Tetragonal Rb2Sc2F4BrCl3 from first principles

Rb2Sc2F4BrCl3 was built from RbScF2Cl2 (P4/mmm; itself a constructed crystal) by replacing 25% of the Cl by Br in an ordered pattern.

Method
We optimised the atoms and lattice with plane-wave r2SCAN, keeping the symmetry. For comparison we relaxed it with the hybrid HSE06 and PBEsol.

Computing times, on virtual CPUs of a shared AMD EPYC server
Method | k-points | One run
r2SCAN | 5×5×5 | 74 s on 1 CPU
PBEsol | 5×5×5 | 45 s on 1 CPU
r2SCAN+D3(BJ) | 5×5×5 | 52 s on 1 CPU
DD-RSH-CAM | 3×3×3 | 2.3 min on 1 CPU
HSE06 | 3×3×3 | 83 s on 1 CPU
One run is the wall time to compute the 12-atom cell from scratch, at fixed geometry with those k-points, plus any analysis of its bands, orbitals and charges, which differs between methods. One run of DD-RSH-CAM leaves out the run for its permittivity. Semilocal runs correct the energies, forces and stresses of HSE06 for a coarse k-mesh, and a single run's time leaves them out.

The formation energy's elemental references include the Br2 molecule. The HSE06 k-mesh is coarse, which can put its gap about 0.05 eV off.

Properties
Property | r2SCAN | HSE06 | PBEsol
Band gap (eV) | 4.44 | 5.64 | 3.99
Formation energy (eV/atom) | −3.183 | −3.069 | −2.913
Volume per atom (Å³) | 23.76 | 23.99 | 23.28
Mean static permittivity | 7.0 | n/a | 8.0
Bulk modulus (GPa) | n/a | 42 | 43
Harmonic-mean hole mass (m_e) | n/a | n/a | 1.85

In r2SCAN the gap is indirect; the valence edge is mainly Br p and Cl p; the conduction edge is mainly Sc d. The hybrid DD-RSH-CAM in a DFT program disagrees on the band gap, giving 8.52 eV.

Stability
At 0 K, r2SCAN finds no imaginary vibration at the zone centre.

Structure
The crystal is tetragonal (I4mm). Its primitive cell in POSCAR format:
Rb2Sc2F4BrCl3
1.0
-4.0523 4.0523 0
-4.0523 -4.0523 0
4.0523 0 8.6819
F Br Cl Sc Rb
4 1 3 2 2
Direct
0.502 0.002 0.5044
0.0024 0.5024 0.5044
0.0024 0.002 0.5044
0.502 0.5024 0.5044
0.1016 0.6016 0.2032
0.6057 0.1057 0.2113
0.3972 0.8972 0.7945
0.8938 0.3938 0.7876
0.2539 0.7539 0.5077
0.7492 0.2492 0.4984
0.995 0.995 0.9899
0.495 0.495 0.9899

Rb has 2 Br at 3.41 and 6 Cl at 3.33 to 3.45 Å.